Relaxed point defects in Ba4As2Te (I-42d)

Each is one defect in a periodic cell, named by the atoms that it adds and removes. Nearby atoms may have rearranged, and its site needn't be the most stable one. Unless it was free, the lattice is the bulk crystal's, which may come from another functional.

One Te vacancy (As16Ba32Te7, charge +2), relaxed in r2SCAN+rVV10:
55
Lattice="0 10.1051 -10.0459 10.1051 0 -10.0459 -10.1051 0 -10.0459" pbc="T T T"
Ba -0.779 8.295 -26.874
As -1.323 7.561 -23.834
Ba 1.75 9.362 -23.266
Te -5.028 10.094 -22.638
Ba -4.306 6.811 -21.971
As 2.504 6.33 -21.336
Ba 0.809 3.396 -20.721
Ba -0.752 6.829 -20.727
Ba -6.72 9.282 -19.477
Ba 3.273 9.338 -19.47
As 3.633 2.473 -18.887
As -3.779 7.608 -18.851
As 6.472 7.631 -18.887
Ba -3.27 4.353 -18.224
Ba -6.834 5.751 -18.225
Ba 3.292 5.781 -18.228
Te 0.008 5.082 -17.54
Ba -0.769 8.359 -16.929
Ba 0.78 1.811 -16.828
As -2.455 1.291 -16.396
As -7.649 8.813 -16.394
As 2.539 8.783 -16.355
Ba 4.324 1.764 -15.762
Ba 5.782 8.336 -15.759
Ba -5.739 1.752 -15.74
Ba -4.368 8.349 -15.738
Te -5.054 5.05 -15.072
Te 5.051 5.05 -15.072
Ba -1.756 4.347 -14.406
Ba 8.334 4.307 -14.389
Ba -8.351 5.759 -14.406
Ba 1.768 5.796 -14.39
As -8.82 2.457 -13.751
As 1.323 2.543 -13.785
As -1.286 7.646 -13.752
Ba 1.797 9.338 -13.32
Ba -1.75 0.742 -13.222
Te 5.029 0.009 -12.594
Ba -5.773 3.267 -11.924
Ba 4.304 3.293 -11.926
Ba -4.333 6.837 -11.922
As 7.622 3.653 -11.267
As -2.506 3.774 -11.29
As 2.484 6.452 -11.268
Ba 0.749 3.275 -10.678
Ba -0.809 6.709 -10.675
Te -0.001 -0.001 -10.05
Ba -3.274 0.767 -9.424
Ba 6.719 0.823 -9.434
As 3.777 2.495 -8.806
Ba -3.291 4.325 -8.18
Te -0.007 5.023 -7.495
Ba 0.77 1.747 -6.881
As -2.538 1.321 -6.31
Ba -1.795 0.768 -3.274

One Te vacancy (As16Ba32Te7, charge +1, atomic moments summing to 0.2 μB), relaxed in r2SCAN+rVV10:
55
Lattice="0 10.1051 -10.0459 10.1051 0 -10.0459 -10.1051 0 -10.0459" pbc="T T T"
Ba -0.765 8.323 -26.917
As -1.314 7.572 -23.85
Ba 1.758 9.368 -23.263
Te -5.044 10.099 -22.617
Ba -4.31 6.812 -21.958
As 2.513 6.318 -21.34
Ba 0.76 3.255 -20.717
Ba -0.727 6.805 -20.744
Ba -6.853 9.329 -19.48
Ba 3.294 9.358 -19.454
As 3.679 2.49 -18.867
As 6.425 7.614 -18.867
As -3.793 7.6 -18.847
Ba -3.286 4.335 -18.233
Ba -6.818 5.769 -18.234
Ba 3.287 5.776 -18.237
Te 0 5.061 -17.553
Ba 0.765 1.78 -16.87
Ba -0.764 8.35 -16.934
As -2.483 1.303 -16.36
As -7.622 8.802 -16.359
As 2.525 8.792 -16.342
Ba -5.752 1.758 -15.74
Ba 4.327 1.762 -15.749
Ba -4.354 8.345 -15.738
Ba 5.778 8.341 -15.748
Te -5.053 5.051 -15.072
Te 5.052 5.052 -15.072
Ba -1.759 4.332 -14.407
Ba 8.34 4.308 -14.403
Ba -8.347 5.772 -14.407
Ba 1.764 5.796 -14.403
As -8.808 2.488 -13.788
As 1.313 2.533 -13.804
As -1.299 7.615 -13.788
Ba 1.771 9.355 -13.276
Ba -1.758 0.737 -13.218
Te 5.045 0.004 -12.573
Ba -5.786 3.282 -11.917
Ba 4.309 3.291 -11.912
Ba -4.319 6.821 -11.917
As 7.603 3.694 -11.29
As -2.513 3.787 -11.294
As 2.5 6.412 -11.29
Ba 0.726 3.299 -10.697
Ba -0.761 6.849 -10.672
Te 0 0 -10.047
Ba -3.295 0.746 -9.409
Ba 6.852 0.775 -9.434
As 3.791 2.504 -8.802
Ba -3.286 4.328 -8.19
Te 0.001 5.041 -7.51
Ba 0.765 1.754 -6.888
As -2.524 1.313 -6.297
Ba -1.771 0.75 -3.231

One As vacancy (As15Ba32Te8, charge +3), relaxed in r2SCAN+rVV10:
55
Lattice="0 10.1051 -10.0459 10.1051 0 -10.0459 -10.1051 0 -10.0459" pbc="T T T"
Ba -0.711 8.341 -26.984
As 2.575 8.948 -26.422
As -1.296 7.577 -23.866
Ba 1.746 9.352 -23.253
Ba -4.25 6.78 -21.994
As 2.578 6.23 -21.309
Ba 0.544 3.356 -20.88
Ba -0.693 6.821 -20.747
Te 0.057 10.088 -20.085
Ba -6.769 9.011 -19.561
Ba 3.339 9.479 -19.491
As -3.683 7.528 -18.866
As 6.423 7.639 -18.814
Ba -3.23 4.314 -18.229
Ba -6.767 5.662 -18.203
Ba 3.342 6.148 -18.118
Te 0.14 4.963 -17.609
Ba -0.722 8.266 -16.939
Ba 0.554 1.698 -16.808
As 2.544 8.819 -16.375
As -2.56 1.301 -16.29
Ba -5.806 1.729 -15.768
Ba -4.302 8.34 -15.76
Ba 5.84 8.38 -15.677
Ba 4.242 1.673 -15.473
Te 4.994 5.011 -15.184
Te -5.057 5.049 -15.088
Ba -1.786 4.306 -14.358
Ba 8.305 4.314 -14.45
Ba -8.362 5.826 -14.437
Ba 1.741 5.771 -14.375
As 1.276 2.51 -13.768
As -1.294 7.571 -13.815
Ba 1.744 9.4 -13.267
Ba -1.803 0.717 -13.183
Te 5.056 0.008 -12.544
Te -5.112 0.035 -12.449
Ba -5.884 3.379 -12.16
Ba 4.282 3.317 -11.865
Ba -4.283 6.823 -11.875
As 7.535 3.749 -11.345
As 2.542 6.337 -11.264
As -2.671 3.684 -11.234
Ba 0.689 3.306 -10.683
Ba -0.702 6.89 -10.694
Te -9.972 0.093 -10.024
Ba -3.145 0.63 -9.447
Ba 6.87 0.763 -9.408
As 3.762 2.521 -8.793
Ba -3.149 4.436 -8.143
Te 0.054 5.077 -7.532
Ba 0.706 1.755 -6.913
As -2.655 1.353 -6.349
As 1.278 2.547 -3.825
Ba -1.775 0.724 -3.232

One As vacancy (As15Ba32Te8, charge +1), relaxed in r2SCAN+rVV10:
55
Lattice="0 10.1051 -10.0459 10.1051 0 -10.0459 -10.1051 0 -10.0459" pbc="T T T"
Ba -0.727 8.339 -26.985
As -1.301 7.578 -23.867
Ba 1.759 9.37 -23.261
Ba -4.282 6.801 -21.975
As 2.543 6.322 -21.342
Ba 0.641 3.323 -20.795
Ba -0.715 6.826 -20.748
Ba -6.797 9.214 -19.49
Ba 3.311 9.419 -19.463
As -3.726 7.565 -18.856
As 6.373 7.593 -18.83
Ba -3.265 4.319 -18.237
Ba -6.789 5.727 -18.223
Ba 3.323 5.924 -18.204
Te 0.041 5.03 -17.588
Ba 0.656 1.742 -16.889
Ba -0.731 8.316 -16.934
As 2.538 8.785 -16.355
As -2.533 1.303 -16.315
As -7.56 8.857 -16.349
Ba -5.782 1.747 -15.738
Ba 4.279 1.745 -15.727
Ba -4.313 8.331 -15.734
Ba 5.811 8.355 -15.709
Te -5.053 5.037 -15.052
Te 5.037 5.037 -15.108
Ba -1.768 4.314 -14.399
Ba 8.329 4.303 -14.43
Ba -8.34 5.806 -14.423
Ba 1.76 5.79 -14.401
As -8.799 2.544 -13.823
As 1.303 2.524 -13.811
As -1.299 7.575 -13.819
Ba -1.776 0.731 -13.203
Ba 1.755 9.39 -13.24
Te 5.053 0.011 -12.567
Te -5.07 0.014 -12.52
Ba -5.847 3.308 -11.916
Ba 4.303 3.297 -11.896
Ba -4.3 6.823 -11.897
As -2.57 3.728 -11.285
As 7.559 3.744 -11.318
As 2.539 6.378 -11.284
Ba 0.719 3.294 -10.703
Ba -0.72 6.844 -10.706
Te -10.059 0.03 -10.039
Te 0.021 0.001 -10.043
Ba -3.239 0.688 -9.407
Ba 6.838 0.752 -9.399
As 3.747 2.522 -8.794
Ba -3.212 4.354 -8.178
Te 0.032 5.066 -7.532
Ba 0.739 1.76 -6.888
As -2.563 1.32 -6.298
Ba -1.767 0.721 -3.189

One As vacancy (As15Ba32Te8, charge +2, atomic moments summing to 0.2 μB), relaxed in r2SCAN+rVV10:
55
Lattice="0 10.1051 -10.0459 10.1051 0 -10.0459 -10.1051 0 -10.0459" pbc="T T T"
Ba -0.723 8.339 -26.983
As -1.302 7.577 -23.864
Ba 1.751 9.363 -23.261
Ba -4.266 6.794 -21.983
As 2.559 6.286 -21.327
Ba 0.591 3.336 -20.833
Ba -0.705 6.824 -20.746
Te 0.036 10.099 -20.09
Ba -6.783 9.127 -19.524
Ba 3.323 9.448 -19.48
As -3.709 7.55 -18.858
As 6.394 7.612 -18.823
Ba -3.254 4.318 -18.232
Ba -6.782 5.698 -18.213
Ba 3.33 6.023 -18.163
Te 0.081 4.997 -17.596
Ba 0.605 1.72 -16.852
Ba -0.727 8.294 -16.937
As 2.542 8.792 -16.367
As -7.548 8.889 -16.364
As -2.542 1.303 -16.305
Ba -5.792 1.734 -15.752
Ba -4.306 8.328 -15.742
Ba 5.823 8.366 -15.695
Ba 4.268 1.704 -15.609
Te -5.056 5.033 -15.055
Te 5.016 5.025 -15.141
Ba -1.771 4.309 -14.384
Ba 8.319 4.308 -14.44
Ba -8.35 5.814 -14.43
Ba 1.751 5.784 -14.386
As -8.807 2.545 -13.841
As 1.295 2.517 -13.795
As -1.3 7.574 -13.816
Ba 1.748 9.394 -13.255
Ba -1.789 0.725 -13.194
Te 5.049 0.015 -12.578
Te -5.09 0.024 -12.486
Ba -5.859 3.345 -12.019
Ba 4.294 3.307 -11.884
Ba -4.288 6.829 -11.889
As -2.61 3.719 -11.267
As 7.552 3.749 -11.33
As 2.543 6.371 -11.272
Ba 0.706 3.3 -10.696
Ba -0.715 6.863 -10.699
Te -10.023 0.056 -10.034
Ba -3.194 0.665 -9.422
Ba 6.848 0.755 -9.403
As 3.755 2.522 -8.793
Ba -3.183 4.391 -8.166
Te 0.039 5.07 -7.531
Ba 0.728 1.76 -6.898
As -2.598 1.328 -6.318
Ba -1.77 0.723 -3.206

One Ba vacancy (As16Ba31Te8, charge -2), relaxed in r2SCAN+rVV10:
55
Lattice="0 10.1051 -10.0459 10.1051 0 -10.0459 -10.1051 0 -10.0459" pbc="T T T"
Ba -0.759 8.381 -26.987
As -1.289 7.608 -23.848
Ba 1.737 9.421 -23.28
Te -5.003 10.098 -22.58
Ba -4.234 6.766 -21.95
As 2.537 6.359 -21.345
Ba 0.665 3.219 -20.772
Ba -0.682 6.855 -20.748
Ba -6.807 9.338 -19.452
Ba 3.306 9.359 -19.415
As 3.716 2.509 -18.831
As -3.727 7.6 -18.827
As 6.345 7.573 -18.806
Ba -6.848 5.731 -18.279
Ba 3.303 5.766 -18.251
Ba -3.298 4.33 -18.247
Te 0.004 5.071 -17.61
Ba 0.739 1.771 -16.983
Ba -0.722 8.374 -16.922
As -2.501 1.311 -16.3
As -7.573 8.788 -16.33
As 2.539 8.774 -16.32
Ba 4.317 1.783 -15.702
Ba -4.336 8.356 -15.734
Ba 5.801 8.356 -15.696
Ba -5.755 1.768 -15.641
Te -5.063 5.085 -15.07
Te 5.06 5.054 -15.066
Ba -1.768 4.308 -14.415
Ba 8.332 4.292 -14.405
Ba -8.348 5.815 -14.409
Ba 1.777 5.792 -14.436
As 1.292 2.532 -13.943
As -1.284 7.545 -13.814
Ba 1.786 9.366 -13.216
Ba -1.671 0.881 -13.109
Te 5.028 0.056 -12.543
Ba -5.863 3.286 -11.897
Ba -4.25 6.833 -11.889
Ba 3.745 3.275 -11.763
As -2.713 3.772 -11.361
As 2.676 6.509 -11.36
As 7.55 3.716 -11.294
Ba -0.531 6.382 -10.774
Te 0.037 0.038 -10.059
Te -0.025 9.97 -10.082
Ba -3.256 0.765 -9.406
Ba 6.804 0.771 -9.389
As 3.892 2.484 -8.641
Ba -3.278 4.33 -8.225
Te -0.021 5.125 -7.453
Ba 0.784 1.867 -7.101
As -2.512 1.315 -6.293
As 1.274 2.521 -3.81
Ba -1.76 0.704 -3.185

One Ba vacancy (As16Ba31Te8, charge -1, atomic moments summing to 0.5 μB), relaxed in r2SCAN+rVV10:
55
Lattice="0 10.1051 -10.0459 10.1051 0 -10.0459 -10.1051 0 -10.0459" pbc="T T T"
Ba -0.762 8.378 -26.987
As -1.293 7.605 -23.846
Ba 1.738 9.387 -23.266
Te -5.01 10.096 -22.58
Ba -4.237 6.763 -21.949
As 2.541 6.359 -21.348
Ba 0.659 3.241 -20.773
Ba -0.685 6.865 -20.742
Ba -6.79 9.335 -19.461
Ba 3.309 9.356 -19.421
As 3.733 2.514 -18.842
As -3.734 7.602 -18.823
As 6.355 7.571 -18.805
Ba -6.843 5.734 -18.274
Ba -3.289 4.339 -18.243
Ba 3.305 5.773 -18.249
Te 0.01 5.067 -17.596
Ba 0.746 1.76 -17.01
Ba -0.729 8.375 -16.92
As -2.495 1.335 -16.305
As -7.578 8.818 -16.328
As 2.535 8.777 -16.322
Ba 4.337 1.777 -15.709
Ba -4.342 8.35 -15.726
Ba 5.792 8.337 -15.695
Ba -5.765 1.754 -15.633
Te 5.048 5.042 -15.058
Te -5.069 5.077 -15.071
Ba -1.779 4.308 -14.442
Ba 8.327 4.299 -14.404
Ba -8.352 5.818 -14.412
Ba 1.766 5.817 -14.448
As 1.252 2.528 -13.937
As -1.292 7.544 -13.799
Ba 1.783 9.362 -13.216
Ba -1.697 0.841 -13.114
Te 5.024 0.059 -12.544
Ba -5.867 3.284 -11.933
Ba -4.258 6.844 -11.887
Ba 3.779 3.276 -11.771
As -2.712 3.745 -11.354
As 2.668 6.499 -11.361
As 7.543 3.712 -11.292
Ba -0.544 6.422 -10.754
Te 0.045 0.06 -10.069
Te -0.008 9.986 -10.073
Ba -3.257 0.753 -9.401
Ba 6.811 0.76 -9.411
As 3.921 2.481 -8.638
Ba -3.276 4.329 -8.196
Te -0.018 5.123 -7.456
Ba 0.789 1.864 -7.096
As -2.495 1.315 -6.289
As 1.294 2.531 -3.803
Ba -1.766 0.705 -3.179

One interstitial Te atom (As16Ba32Te9, charge -2), loosely relaxed in r2SCAN+rVV10:
57
Lattice="0 10.1051 -10.0459 10.1051 0 -10.0459 -10.1051 0 -10.0459" pbc="T T T"
Ba -0.837 8.342 -27.024
As 2.419 8.857 -26.483
As -1.391 7.607 -23.906
Ba 1.648 9.463 -23.395
Te 3.884 7.179 -22.817
Ba -4.278 6.93 -21.993
As 1.897 5.995 -20.881
Ba 0.632 3.187 -20.741
Ba -0.983 6.829 -20.693
Te -0.014 10.083 -20.145
Ba 3.302 9.084 -19.723
Ba -6.805 9.414 -19.475
As -3.831 7.619 -18.818
As 6.337 7.604 -18.72
Ba -3.306 4.33 -18.282
Ba -6.77 5.779 -18.235
Ba 3.181 5.7 -18.121
Te -0.107 5.041 -17.469
Ba 0.737 1.767 -16.971
Ba -0.796 8.348 -16.963
As -2.508 1.301 -16.355
As 2.519 8.786 -16.421
Ba -5.78 1.705 -15.812
Ba 4.375 1.753 -15.742
Ba 5.719 8.35 -15.701
Ba -4.482 8.273 -15.597
Te -5.044 4.902 -15.322
Te 5.075 5.048 -15.058
Ba 1.772 5.81 -14.453
Ba -1.788 4.266 -14.448
Ba 8.324 4.314 -14.426
Ba -8.529 5.738 -14.407
As 1.294 2.589 -13.87
As -1.016 7.603 -13.829
Ba 1.826 9.414 -13.299
Ba -1.793 0.741 -13.239
Te 5.229 0.281 -12.634
Te -5.059 0.164 -12.548
Ba 4.311 3.383 -11.913
Ba -5.87 3.675 -11.915
Ba -3.377 6.995 -11.765
As 2.69 6.386 -11.355
As -2.451 3.781 -11.287
As 7.544 3.787 -11.348
Ba 0.756 3.2 -10.735
Ba -0.284 6.749 -10.641
Te -0.07 10.023 -10.066
Ba -3.301 0.788 -9.407
Ba 6.723 0.767 -9.424
As 3.704 2.464 -8.866
As -6.304 2.52 -8.808
Ba -3.293 4.354 -8.195
Te 0.033 5.034 -7.566
Ba 0.796 1.723 -6.962
As -2.473 1.346 -6.329
As 1.294 2.501 -3.822
Ba -1.666 0.79 -3.232

One interstitial As atom (As17Ba32Te8, charge +1), loosely relaxed in r2SCAN+rVV10:
57
Lattice="0 10.1051 -10.0459 10.1051 0 -10.0459 -10.1051 0 -10.0459" pbc="T T T"
Ba -0.532 8.022 -27.502
As -0.915 9.809 -25.149
As -1.434 7.633 -24.058
Ba 1.708 9.494 -23.328
Ba -4.356 6.849 -21.964
As -2.473 3.879 -21.412
As 2.497 6.38 -21.359
Ba 0.745 3.323 -20.763
Ba -0.73 6.846 -20.777
Ba 3.309 9.34 -19.458
Ba -6.799 9.36 -19.456
As 6.39 7.613 -18.862
As 3.766 2.533 -18.802
As -3.688 7.592 -18.85
Ba -3.272 4.411 -18.309
Ba -6.753 5.758 -18.225
Ba 3.293 5.786 -18.224
Te 0.002 5.002 -17.593
Ba 0.812 1.687 -16.897
Ba -0.724 8.288 -16.937
As -7.483 8.708 -16.368
As 2.537 8.768 -16.338
As -2.639 1.257 -16.033
Ba 4.342 1.788 -15.684
Ba -4.288 8.329 -15.704
Ba 5.844 8.361 -15.732
Ba -5.883 1.749 -15.644
Te -4.991 5.013 -15.07
Te 5.103 5.072 -15.069
Ba 8.382 4.237 -14.524
Ba -8.269 5.82 -14.45
Ba -1.681 4.34 -14.428
Ba 1.837 5.837 -14.422
As -8.769 2.534 -13.816
As 1.425 2.65 -13.799
As -1.299 7.599 -13.845
Ba 1.735 9.378 -13.228
Ba -1.944 1.036 -12.646
Te -5.127 0.014 -12.506
Te 5.056 0.023 -12.53
Ba -5.809 3.332 -11.874
Ba 4.376 3.305 -11.919
Ba -4.325 6.843 -11.916
As -2.519 3.907 -11.278
As 2.537 6.386 -11.269
Ba -0.729 6.781 -10.836
Ba 0.867 3.324 -10.667
Te 0.005 0.019 -9.98
Ba 6.808 0.745 -9.334
Ba -3.335 0.744 -9.223
As 3.868 2.496 -8.778
Ba -3.285 4.363 -8.193
Te 0.086 4.82 -7.558
Ba 0.759 1.63 -6.852
As -2.512 1.322 -6.213
Ba -1.767 0.727 -3.132
Te -0.004 0.044 -0.055

One interstitial As atom (As17Ba32Te8, charge +3), loosely relaxed in r2SCAN+rVV10:
57
Lattice="0 10.1051 -10.0459 10.1051 0 -10.0459 -10.1051 0 -10.0459" pbc="T T T"
As 1.986 8.884 -26.219
As -0.252 9.549 -25.03
As -1.327 7.527 -24.139
Ba 1.958 9.534 -22.894
Ba -4.385 6.867 -21.917
As -2.474 3.915 -21.411
As 2.493 6.388 -21.367
Ba 0.737 3.313 -20.786
Ba -0.72 6.835 -20.809
Ba -6.882 9.347 -19.397
Ba 3.325 9.366 -19.349
As 6.213 7.585 -18.868
As 3.757 2.499 -18.795
As -3.898 7.644 -18.766
Ba -3.306 4.501 -18.322
Ba -6.848 5.682 -18.234
Ba 3.278 5.789 -18.236
Te -0.04 5.097 -17.633
Ba 9.134 8.022 -17.6
Ba 0.876 1.884 -16.972
Ba -0.696 8.358 -16.963
As 2.547 8.806 -16.299
As -2.137 0.844 -16.184
Ba 5.792 8.329 -15.676
Ba -5.853 1.734 -15.613
Ba 4.35 1.832 -15.64
Ba -4.208 8.377 -15.593
Te -5.026 5.048 -15.102
Te 5.098 5.076 -15.061
Ba 8.351 4.201 -14.538
Ba -1.695 4.382 -14.463
Ba -8.353 5.799 -14.439
Ba 1.834 5.846 -14.448
As -1.344 7.592 -13.908
As -8.725 2.526 -13.844
As 1.412 2.645 -13.787
Ba 1.795 9.376 -13.208
Ba -1.804 1.025 -12.828
Te -5.051 0.036 -12.509
Te 5.199 0.056 -12.503
Ba -5.814 3.328 -11.878
Ba 4.374 3.332 -11.907
Ba -4.345 6.822 -11.901
As -2.518 3.843 -11.337
As 2.536 6.388 -11.285
Ba -0.71 6.758 -10.924
Ba 0.814 3.319 -10.673
Te -0.025 0.014 -9.99
Ba 6.823 0.799 -9.378
Ba -3.359 0.734 -9.283
As 3.886 2.507 -8.747
Ba -3.335 4.308 -8.225
Te 0.006 4.881 -7.598
Ba 0.74 1.689 -6.875
As -2.529 1.307 -6.236
Ba -1.672 0.743 -3.17
Te -0.021 0.014 -0.086

One interstitial As atom (As17Ba32Te8, charge -1), loosely relaxed in r2SCAN+rVV10:
57
Lattice="0 10.1051 -10.0459 10.1051 0 -10.0459 -10.1051 0 -10.0459" pbc="T T T"
Ba -0.768 8.307 -26.972
As -1.338 7.574 -23.839
Ba 1.752 9.364 -23.244
Te 5.012 10.091 -22.607
Ba -4.357 6.823 -21.932
As 2.505 6.367 -21.307
Ba 0.432 3.315 -20.85
Ba -0.749 6.813 -20.711
Te 0.149 10.058 -20.109
Te 9.982 10.088 -20.087
Ba 3.349 9.309 -19.372
Ba -6.867 9.617 -19.398
As -3.744 7.55 -18.812
As 6.375 7.624 -18.8
As 2.523 2.589 -18.643
Ba -6.765 5.9 -18.269
Ba -3.391 4.313 -18.211
Ba 3.221 5.653 -18.213
Te -0.16 5.049 -17.52
Ba -0.743 8.33 -16.873
Ba 0.4 1.696 -16.692
As -7.61 8.781 -16.326
As 2.496 8.769 -16.28
As -2.736 1.252 -16.236
Ba 4.249 1.778 -15.857
Ba -5.894 1.784 -15.67
Ba -4.345 8.358 -15.701
Ba 5.74 8.353 -15.679
Te 5.021 5.031 -15.071
Te -5.098 5.065 -15.012
Ba -1.833 4.341 -14.366
Ba 8.284 4.266 -14.398
Ba 1.725 5.749 -14.424
Ba -8.364 5.797 -14.372
As -1.338 7.571 -13.785
As 1.244 2.51 -13.734
Ba 1.723 9.349 -13.173
Ba -1.826 0.742 -13.144
Te -5.103 0.025 -12.511
Ba 4.206 3.263 -11.918
Ba -5.872 3.315 -11.824
Ba -4.318 6.801 -11.843
As -2.435 3.821 -11.278
As 7.391 3.78 -11.313
As 2.511 6.373 -11.326
Ba -0.705 6.809 -10.712
Ba 0.733 3.288 -10.643
Ba -3.035 0.572 -9.371
Ba 6.741 0.77 -9.354
As -5.27 2.549 -8.876
As 3.708 2.527 -8.769
Ba -3.045 4.496 -8.132
Te 0.154 5.071 -7.458
Ba 0.738 1.74 -6.859
As -2.443 1.233 -6.23
As 1.257 2.517 -3.757
Ba -1.819 0.685 -3.143

One interstitial As atom (As17Ba32Te8, charge -3), loosely relaxed in r2SCAN+rVV10:
57
Lattice="0 10.1051 -10.0459 10.1051 0 -10.0459 -10.1051 0 -10.0459" pbc="T T T"
Ba -0.758 8.208 -27.235
As -1.502 7.352 -23.763
Ba 1.86 9.399 -23.075
Te -5.134 10.086 -22.573
Ba -4.298 6.802 -21.945
As 2.54 6.347 -21.348
Ba 0.724 3.32 -20.77
Ba -0.757 6.81 -20.752
Ba -6.797 9.324 -19.431
Ba 3.327 9.372 -19.422
As 3.796 2.554 -18.839
As -3.689 7.587 -18.846
As 6.31 7.553 -18.839
Ba -3.311 4.304 -18.237
Ba -6.791 5.805 -18.235
Ba 3.302 5.806 -18.224
Te -0.023 5.15 -17.589
Ba 0.759 1.894 -17.182
Ba -0.752 8.368 -16.92
As -2.712 1.471 -16.387
As -7.39 8.638 -16.392
As 2.556 8.814 -16.315
Ba 4.228 1.711 -15.689
Ba -5.799 1.79 -15.721
Ba -4.301 8.317 -15.723
Ba 5.889 8.399 -15.686
As -0.024 0.003 -15.144
Te 5.054 5.056 -15.093
Te -5.051 5.054 -15.021
Ba -1.707 4.198 -14.462
Ba -8.397 5.908 -14.461
Ba 8.315 4.27 -14.401
Ba 1.791 5.839 -14.398
As -8.802 2.547 -13.803
As -1.296 7.557 -13.804
As 1.51 2.749 -13.72
Ba 1.748 9.382 -13.22
Ba -1.86 0.713 -12.993
Te 5.134 0.02 -12.528
Ba -5.816 3.3 -11.912
Ba 4.305 3.304 -11.898
Ba -4.288 6.808 -11.912
As 7.601 3.674 -11.269
As -2.537 3.763 -11.302
As 2.508 6.433 -11.27
Ba 0.762 3.3 -10.707
Ba -0.721 6.787 -10.726
Te -0.005 0.005 -9.957
Ba -3.327 0.738 -9.369
Ba 6.799 0.785 -9.386
As 3.69 2.523 -8.799
Ba -3.297 4.302 -8.178
Te 0.027 4.953 -7.543
Ba 0.762 1.738 -6.874
As -2.551 1.292 -6.268
Ba -1.744 0.724 -3.173
Te 0.001 0 -0.065

One interstitial As atom (As17Ba32Te8, charge +2, atomic moments summing to 0.5 μB), loosely relaxed in r2SCAN+rVV10:
57
Lattice="0 10.1051 -10.0459 10.1051 0 -10.0459 -10.1051 0 -10.0459" pbc="T T T"
As -0.872 9.809 -25.097
As -1.429 7.65 -24.071
Ba 1.759 9.459 -23.282
Ba -4.366 6.857 -21.96
As -2.48 3.886 -21.417
As 2.494 6.388 -21.367
Ba 0.735 3.323 -20.771
Ba -0.732 6.837 -20.768
Ba -6.799 9.364 -19.458
Ba 3.298 9.349 -19.441
As 6.39 7.618 -18.852
As 3.763 2.527 -18.797
As -3.718 7.595 -18.842
Ba -3.28 4.424 -18.317
Ba -6.765 5.759 -18.224
Ba 3.287 5.785 -18.233
Te -0.007 5.005 -17.599
Ba 9.508 8.031 -17.48
Ba 0.858 1.711 -16.918
Ba -0.73 8.294 -16.937
As -7.528 8.728 -16.354
As 2.531 8.768 -16.331
As -2.562 1.144 -16.092
Ba -5.89 1.731 -15.655
Ba 4.359 1.783 -15.679
Ba -4.295 8.323 -15.689
Ba 5.807 8.342 -15.716
Te -4.989 4.996 -15.077
Te 5.1 5.062 -15.068
Ba 8.374 4.215 -14.523
Ba -8.268 5.794 -14.451
Ba -1.685 4.377 -14.439
Ba 1.834 5.828 -14.441
As -1.304 7.591 -13.855
As -8.762 2.528 -13.822
As 1.362 2.618 -13.783
Ba 1.761 9.372 -13.219
Ba -1.895 1.145 -12.609
Te -5.077 0.035 -12.525
Te 5.075 0.026 -12.527
Ba -5.821 3.334 -11.87
Ba 4.378 3.311 -11.926
Ba -4.331 6.844 -11.905
As -2.522 3.936 -11.273
As 2.543 6.378 -11.287
Ba -0.72 6.782 -10.851
Ba 0.888 3.33 -10.634
Te -0.007 0.017 -9.99
Ba 6.799 0.751 -9.383
Ba -3.346 0.728 -9.214
As 3.872 2.499 -8.782
Ba -3.295 4.352 -8.187
Te 0.072 4.846 -7.552
Ba 0.747 1.64 -6.849
As -2.515 1.322 -6.211
Ba -1.745 0.715 -3.141
Te -0.001 0.041 -0.054

One interstitial Ba atom (As16Ba33Te8, charge +2), relaxed in r2SCAN+rVV10:
57
Lattice="0 10.1051 -10.0459 10.1051 0 -10.0459 -10.1051 0 -10.0459" pbc="T T T"
As -1.368 7.575 -23.915
Ba 2.092 9.157 -22.821
Te -5.196 10.093 -22.523
Ba -4.351 6.811 -21.944
As 2.538 6.318 -21.371
Ba 0.691 3.337 -20.885
Ba -0.781 6.829 -20.781
Ba -6.827 9.308 -19.398
Ba 3.339 9.399 -19.293
As 3.803 2.539 -18.818
As -3.763 7.587 -18.833
As 6.305 7.568 -18.817
Ba -3.294 4.365 -18.249
Ba -6.809 5.742 -18.249
Ba 3.325 5.835 -18.24
Te -0.01 5.192 -17.657
Ba 0.98 2.089 -17.352
Ba 9.126 8.019 -17.354
Ba -0.757 8.39 -16.929
As -2.534 1.36 -16.262
As -7.568 8.75 -16.262
As 2.53 8.792 -16.285
Ba -5.803 1.785 -15.692
Ba -4.298 8.32 -15.69
Ba 4.338 1.737 -15.631
Ba 5.767 8.369 -15.629
Ba 0.002 -0.001 -15.065
Te -5.051 5.053 -15.071
Te 5.055 5.053 -15.075
Ba -1.736 4.324 -14.506
Ba 8.323 4.277 -14.45
Ba -8.366 5.782 -14.507
Ba 1.785 5.83 -14.45
As 1.368 2.531 -13.871
As -8.794 2.535 -13.849
As -1.309 7.573 -13.849
Ba 1.712 9.37 -13.214
Ba -2.085 0.951 -12.775
Te 5.202 0.016 -12.477
Ba -5.843 3.319 -11.905
Ba 4.356 3.296 -11.898
Ba -4.26 6.788 -11.904
As -2.536 3.79 -11.325
As 7.589 3.769 -11.31
As 2.52 6.339 -11.311
Ba -0.686 6.767 -10.841
Ba 0.785 3.277 -10.739
Te 0.006 0.001 -10.038
Ba 6.83 0.799 -9.353
Ba -3.332 0.707 -9.25
As 3.764 2.52 -8.787
Ba -3.322 4.273 -8.192
Te 0.012 4.918 -7.605
Ba 0.761 1.719 -6.884
As -2.527 1.316 -6.241
Ba -1.707 0.74 -3.17
Te 0.002 0.001 -0.007
